Relaxed structures from a DFT study of an interstitial O2 molecule in amorphous In2O3

They can include metastable forms and reference structures, such as a clean host or a free molecule. Learned potentials proposed many of the starting structures, and made any amorphous part.

A periodic cell (In72O110, charge -2), relaxed in HSE06:
182
Lattice="13.5484 0 0 0 13.5484 0 0 0 13.5484" pbc="T T T"
O 5.144 4.826 0.008
In 0.458 2.637 0.069
In 9.662 6.342 0.131
In 3.992 11.326 0.174
In 12.901 6.547 0.571
O 0.817 11.351 0.568
O 11.018 10.757 0.683
O 1.123 0.806 0.847
In 11.275 3.687 0.766
O 9.766 8.29 0.908
O 12.873 8.646 1.019
In 6.939 5.226 1.17
O 3.264 6.403 1.224
In 4.64 8.107 1.244
O 5.788 11.154 1.188
In 12.47 12.17 1.176
In 9.09 10.317 1.32
O 4.287 2.255 1.397
O 2.496 9.05 1.425
O 11.201 5.72 1.535
In 3.039 0.554 1.59
In 9.412 0.721 1.673
O 6.491 7.167 1.67
O 8.284 12.484 1.654
O 13.129 3.115 1.995
In 3.948 4.539 2.029
O 0.685 5.957 1.997
O 3.18 12.018 2.046
O 8.758 5.078 2.087
O 10.376 2.563 2.274
O 11.334 13.507 2.347
O 5.902 4.043 2.541
In 1.675 10.71 2.606
In 1.903 7.394 2.714
O 7.905 1.761 2.768
In 12.272 9.238 2.946
In 5.886 1.984 3.002
O 13.221 11.278 2.984
In 6.692 11.925 2.978
O 5.339 13.545 3.001
O 2.34 3.806 3.133
O 4.967 8.933 3.064
O 7.993 10.106 3.084
In 12.097 1.754 3.296
In 10.057 6.357 3.259
In 0.355 4.483 3.435
In 6.929 8.201 3.393
In 8.871 3.428 3.641
O 0.765 8.891 3.643
O 2.567 0.557 3.688
O 4.405 5.938 3.684
O 11.695 7.471 3.856
O 10.909 10.492 3.92
O 3.379 6.825 4.165
In 3.825 12.509 4.183
O 8.682 7.521 4.25
O 5.405 11.128 4.431
In 2.8 2.4 4.528
O 2.683 10.673 4.542
O 10.16 4.821 4.628
O 12.772 3.235 4.666
In 12.16 12.078 4.678
O 12.811 0.474 4.815
O 4.829 2.342 4.778
O 0.655 6.055 4.883
In 9.144 10.79 4.875
O 7.84 12.489 4.92
O 7.237 3.939 4.999
In 4.414 9.14 5.03
O 9.94 2.08 5.11
O 6.09 7.521 5.277
In 5.69 5.383 5.395
In 1.106 9.588 5.614
In 12.377 6.886 5.702
In 9.1 0.399 5.919
In 11.212 3.655 5.998
In 2.374 6.205 6.046
O 0.095 11.342 5.96
O 10.439 12.283 6.007
O 7.917 9.772 6.146
O 1.657 2.564 6.182
O 3.827 4.72 6.201
In 8.199 7.575 6.284
O 2.665 8.329 6.291
In 6.16 11.606 6.256
O 4.617 13.164 6.289
In 0.005 1.305 6.536
In 5.467 1.705 6.595
O 13.026 8.623 6.565
O 7.469 1.316 6.934
O 4.988 9.924 6.881
In 7.87 3.723 6.95
O 10.32 7.454 6.966
O 12.159 5.351 7.074
O 7.21 5.795 7.058
O 12.309 2.637 7.565
O 9.752 3.924 7.648
In 2.795 3.446 7.7
O 6.015 3.436 7.746
O 1.433 0.229 7.855
O 1.669 5.345 7.851
In 0.502 11.811 7.913
In 11.541 9.031 8.013
O 7.172 12.046 7.972
In 3.403 13.232 7.986
O 9.691 0.553 8.146
O 4.005 1.735 8.089
O 12.602 13.374 8.079
In 3.575 9.015 8.172
In 7.922 10.127 8.226
O 2.426 11.058 8.223
O 9.985 10.442 8.309
In 10.852 12.337 8.316
O 4.381 7.02 8.403
O 7.877 8.04 8.388
In 10.563 5.945 8.477
In 13.41 4.447 8.596
In 6.343 6.518 8.84
In 7.722 0.278 8.893
O 12.641 10.643 8.903
In 10.61 2.43 9.027
O 1.14 2.833 9.209
O 11.893 7.506 9.37
In 2.789 6.217 9.538
O 1.858 8.115 9.471
O 3.512 4.129 9.586
O 11.532 4.365 9.648
In 0.269 0.917 9.674
In 5.399 3.112 9.695
O 4.332 9.823 9.9
O 3.716 12.911 9.964
O 6.332 1.257 10.083
O 9.208 6.079 10.099
O 11.906 1.44 10.304
O 6.392 4.907 10.348
O 7.635 10.048 10.3
O 8.958 2.639 10.354
O 0.363 5.596 10.421
In 2.79 11.099 10.375
In 0.098 7.719 10.506
In 8.641 8.044 10.471
O 0.913 12.309 10.582
O 10.85 12.273 10.58
O 6.56 7.625 10.69
O 8.167 13.026 10.806
In 12.641 11.299 10.929
In 2.383 3.003 11.008
In 9.144 11.212 11.205
In 8.377 4.484 11.319
O 10.076 9.287 11.323
In 5.783 9.598 11.299
In 4.889 0.116 11.418
O 3.603 6.179 11.45
O 4.318 2.254 11.47
In 11.963 5.112 11.486
O 1.12 1.419 11.583
In 7.986 1.367 11.78
O 13.094 9.472 11.767
In 11.241 0.623 12.047
In 5.62 6.326 12.038
O 5.434 11.582 12.04
O 2.664 10.448 12.343
O 11.491 6.952 12.502
O 10.168 4.519 12.609
O 7.322 3.151 12.664
O 0.921 7.338 12.68
O 12.631 12.723 12.652
In 1.26 13.095 12.678
O 7.757 5.999 12.823
O 5.129 8.323 12.842
O 2.134 3.793 12.935
O 6.276 0.628 12.964
In 2.307 5.846 12.97
In 11.278 9.017 13.027
O 8.257 10.739 13.011
O 9.464 0.655 13.118
O 3.378 13.272 13.055
In 5.369 2.727 13.21
O 13.015 4.611 13.18
O 12.035 2.064 13.259
In 1.111 9.386 13.311
In 6.973 12.261 13.433
